Relaxed crystal structures

SrAlSnH (P3m1), relaxed in r2SCAN:
{"group": "P3m1", "cell": {"a": 4.498, "c": 5.111}, "sites": [["Sr", "1a", 0, 0, 0], ["Al", "1b", "1/3", "2/3", 0.4268], ["Sn", "1c", "2/3", "1/3", 0.5529], ["H", "1b", "1/3", "2/3", 0.0907]]}

BaSrCaN2 (P3m1), relaxed in r2SCAN:
{"group": "P3m1", "cell": {"a": 4.081, "c": 7.593}, "sites": [["Ba", "1a", 0, 0, 0], ["Ca", "1b", "1/3", "2/3", 0.6617], ["N", "1b", "1/3", "2/3", 0.2232], ["Sr", "1c", "2/3", "1/3", 0.3536], ["N", "1c", "2/3", "1/3", 0.7175]]}

SrCaZnN2 (I4mm), relaxed in r2SCAN:
{"group": "I4mm", "cell": {"a": 3.733, "c": 12.609}, "sites": [["Zn", "2a", 0, 0, 0], ["N", "2a", 0, 0, 0.144], ["N", "2a", 0, 0, 0.8554], ["Sr", "2a", 0, 0, 0.342], ["Ca", "2a", 0, 0, 0.6639]]}
